Relaxed structures: Sr2GdO4

Films of Sr2GdO4 with (010) faces were cut to different thicknesses. Each has the bulk's composition, and bare surfaces. Indices refer to the conventional cell of the ordered crystal (Pbam). The in-plane lattice was held at the bulk's, and all atoms relaxed.

The (010) surface of Sr2GdO4 (Pbam), 5.0 Å film, spin-polarized, relaxed in PBEsol:
7
Lattice="3.5661 0 0 0 6.1217 0 0 0 16.969" pbc="T T F"
O 1.783 4.196 6.63
Sr 0 5.635 6.813
O 0 1.604 8.057
Gd 1.783 3.061 8.484
O 0 4.517 8.912
Sr 0 0.487 10.156
O 1.783 1.925 10.339

The (010) surface of Sr2GdO4 (Pbam), 10.0 Å film, spin-polarized, relaxed in PBEsol:
14
Lattice="3.5661 0 0 0 6.1217 0 0 0 21.9933" pbc="T T F"
O 1.783 4.209 6.634
Sr 0 5.624 6.88
O 0 1.574 8.079
Gd 1.783 3.015 8.428
O 0 4.406 8.995
Sr 0 0.425 10.347
O 1.783 2.173 10.438
Sr 0 3.486 11.647
O 1.783 5.233 11.556
O 0 1.345 12.999
Gd 1.783 6.076 13.565
O 0 4.635 13.914
Sr 0 2.563 15.114
O 1.783 1.148 15.359

The (010) surface of Sr2GdO4 (Pbam), 15.1 Å film, spin-polarized, relaxed in PBEsol:
21
Lattice="3.5661 0 0 0 6.1217 0 0 0 27.0177" pbc="T T F"
O 1.783 4.217 6.634
Sr 0 5.633 6.869
O 0 1.58 8.08
Gd 1.783 3.029 8.435
O 0 4.416 8.986
Sr 0 0.429 10.316
O 1.783 2.183 10.456
O 1.783 5.237 11.54
Sr 0 3.479 11.687
O 0 1.383 13.025
Gd 1.783 0 13.509
O 0 4.739 13.993
Sr 0 2.643 15.331
O 1.783 0.884 15.477
O 1.783 3.938 16.562
Sr 0 5.693 16.702
O 0 1.705 18.031
Gd 1.783 3.093 18.582
O 0 4.541 18.937
Sr 0 0.489 20.149
O 1.783 1.905 20.384
